Relaxed structures from a DFT study of gaseous MoCl5(NCO); name: pentachloro(isocyanato)molybdenum

They can include metastable forms and fragments. An ion may have rearranged or come apart. Learned potentials proposed many of the starting structures.

The neutral form of MoCl5(NCO) (1 C, 5 Cl, 1 Mo, 1 N and 1 O atoms, singlet), relaxed in ωB97X-D3(BJ):
9
pbc="F F F"
Mo -0.555 -0.219 -0.482
Cl -1.654 -0.141 -2.456
Cl -1.942 -1.741 0.455
Cl -1.924 1.395 0.343
Cl 0.691 -1.961 -1.234
Cl 0.869 1.328 -1.429
O 2.421 0.936 2.148
C 1.522 0.46 1.604
N 0.571 -0.056 1.051

The cation of MoCl5(NCO) (1 C, 5 Cl, 1 Mo, 1 N and 1 O atoms, charge +1, doublet), relaxed in ωB97X-D3(BJ):
9
pbc="F F F"
Mo -0.385 -0.697 -0.144
Cl -1.218 1.75 -2.95
Cl -0.49 -2.591 0.932
Cl -2.509 -0.199 -0.172
Cl 0.266 -1.434 -2.091
Cl -0.098 1.766 -1.322
O 2.168 0.738 2.822
C 1.493 0.47 1.941
N 0.772 0.198 0.985

The anion of MoCl5(NCO) (1 C, 5 Cl, 1 Mo, 1 N and 1 O atoms, charge -1, doublet), relaxed in ωB97X-D3(BJ):
9
pbc="F F F"
Mo -0.546 -0.097 -0.588
Cl -1.894 -0.478 -2.401
Cl -1.712 -1.67 0.672
Cl -1.961 1.572 0.198
Cl 0.923 -1.765 -1.311
Cl 0.662 1.499 -1.787
O 2.365 0.42 2.546
C 1.517 0.312 1.74
N 0.646 0.207 0.932

The neutral form of MoCl4(NCO) (1 C, 4 Cl, 1 Mo, 1 N and 1 O atoms, doublet), relaxed in ωB97X-D3(BJ):
8
pbc="F F F"
Mo -0.133 -0.254 0.759
Cl -2.068 0.572 1.637
Cl 0.998 0.727 2.407
Cl -0.913 -2.318 1.052
Cl 1.844 -1.161 0.011
O 0.556 0.994 -3.017
C 0.111 0.806 -1.971
N -0.395 0.635 -0.877

The cation of MoCl4(NCO) (1 C, 4 Cl, 1 Mo, 1 N and 1 O atoms, charge +1, singlet), relaxed in ωB97X-D3(BJ):
8
pbc="F F F"
Mo 0.217 -0.034 0.843
Cl -1.093 1.704 1.113
Cl 0.464 -0.13 3.054
Cl -0.54 -2.089 0.873
Cl 2.345 0.288 0.551
O -0.799 0.131 -3.266
C -0.476 0.088 -2.172
N -0.119 0.041 -0.994

The anion of MoCl4(NCO) (1 C, 4 Cl, 1 Mo, 1 N and 1 O atoms, charge -1, triplet), relaxed in ωB97X-D3(BJ):
8
pbc="F F F"
Mo 0.099 -0.397 0.772
Cl -1.921 0.874 0.824
Cl 0.928 0.824 2.492
Cl -1.069 -2.297 1.173
Cl 2.125 -1.632 0.634
O -0.438 1.525 -2.875
C -0.082 0.89 -1.954
N 0.358 0.214 -1.066
